Relaxed surfaces of SiFe3 (P63/mmc)

Miller indices refer to the conventional cell with roughly a = 5.1 Å, c = 4.1 Å. A slab's termination, or an adsorbate's site, needn't be the most stable one. Unless it was free, the lattice is the bulk crystal's, which may come from another functional.

A (0001) slab with C added as an adsorbate (1 C, 12 Fe and 4 Si atoms, net moment 23.3 μB), relaxed in RPBE with the first 8 atoms held:
17
Lattice="5.0761 0 0 -2.538 4.396 0 0 0 20.4084" pbc="T T F"
Si 2.538 1.465 5.736
Fe 0 1.462 5.868
Fe -1.272 3.665 5.868
Fe 1.272 3.665 5.868
Fe 1.261 0.728 7.895
Fe 3.815 0.728 7.895
Si 0 2.931 7.95
Fe 2.538 2.94 7.895
Fe 0 1.461 9.997
Si 2.538 1.465 9.994
Fe -1.273 3.665 9.997
Fe 1.273 3.665 9.997
Si 0 2.931 11.992
Fe 1.233 0.712 12.127
Fe 3.843 0.712 12.127
Fe 2.538 2.972 12.127
C 2.538 1.465 13.107

A (0001) slab with C added as an adsorbate (1 C, 12 Fe and 4 Si atoms, net moment 24.1 μB), relaxed in RPBE with the first 8 atoms held:
17
Lattice="5.0761 0 0 -2.538 4.396 0 0 0 20.4084" pbc="T T F"
Si 2.538 1.465 5.736
Fe 0 1.462 5.868
Fe -1.272 3.665 5.868
Fe 1.272 3.665 5.868
Fe 1.261 0.728 7.895
Fe 3.815 0.728 7.895
Si 0 2.931 7.95
Fe 2.538 2.94 7.895
Fe 0 1.454 9.991
Si 2.538 1.465 10.012
Fe -1.279 3.669 9.991
Fe 1.279 3.669 9.991
Si 0 2.931 11.994
Fe 1.289 0.744 12.133
Fe 3.787 0.744 12.133
Fe 2.538 2.907 12.133
C 0 0 13.161

A (0001) slab with O added as an adsorbate (12 Fe, 1 O and 4 Si atoms, net moment 24.3 μB), relaxed in RPBE with the first 8 atoms held:
17
Lattice="5.0761 0 0 -2.538 4.396 0 0 0 20.4084" pbc="T T F"
Si 2.538 1.465 5.736
Fe 0 1.462 5.868
Fe -1.272 3.665 5.868
Fe 1.272 3.665 5.868
Fe 1.261 0.728 7.895
Fe 3.815 0.728 7.895
Si 0 2.931 7.95
Fe 2.538 2.94 7.895
Fe 0 1.451 10.009
Si 2.538 1.465 9.975
Fe -1.281 3.67 10.009
Fe 1.281 3.67 10.009
Si 0 2.931 11.981
Fe 1.265 0.731 12.11
Fe 3.81 0.731 12.11
Fe 2.538 2.935 12.11
O 2.538 1.465 13.275

A (0001) slab with O added as an adsorbate (12 Fe, 1 O and 4 Si atoms, net moment 26.2 μB), relaxed in RPBE with the first 8 atoms held:
17
Lattice="5.0761 0 0 -2.538 4.396 0 0 0 20.4084" pbc="T T F"
Si 2.538 1.465 5.736
Fe 0 1.462 5.868
Fe -1.272 3.665 5.868
Fe 1.272 3.665 5.868
Fe 1.261 0.728 7.895
Fe 3.815 0.728 7.895
Si 0 2.931 7.95
Fe 2.538 2.94 7.895
Fe 0 1.453 9.993
Si 2.538 1.465 10.019
Fe -1.28 3.67 9.993
Fe 1.28 3.67 9.993
Si 0 2.931 11.994
Fe 1.302 0.752 12.12
Fe 3.774 0.752 12.12
Fe 2.538 2.892 12.12
O 0 0 13.251

A (0001) slab (12 Fe and 4 Si atoms, net moment 26.6 μB), relaxed in RPBE with the first 8 atoms held:
16
Lattice="5.0761 0 0 -2.538 4.396 0 0 0 20.4084" pbc="T T F"
Si 2.538 1.465 5.736
Fe 0 1.462 5.868
Fe -1.272 3.665 5.868
Fe 1.272 3.665 5.868
Fe 1.261 0.728 7.895
Fe 3.815 0.728 7.895
Si 0 2.931 7.95
Fe 2.538 2.94 7.895
Fe 0 1.454 10.013
Si 2.538 1.465 9.959
Fe -1.279 3.669 10.013
Fe 1.279 3.669 10.013
Fe 1.267 0.731 12.048
Fe 3.809 0.731 12.048
Fe 2.538 2.933 12.048
Si 0 2.931 12.176
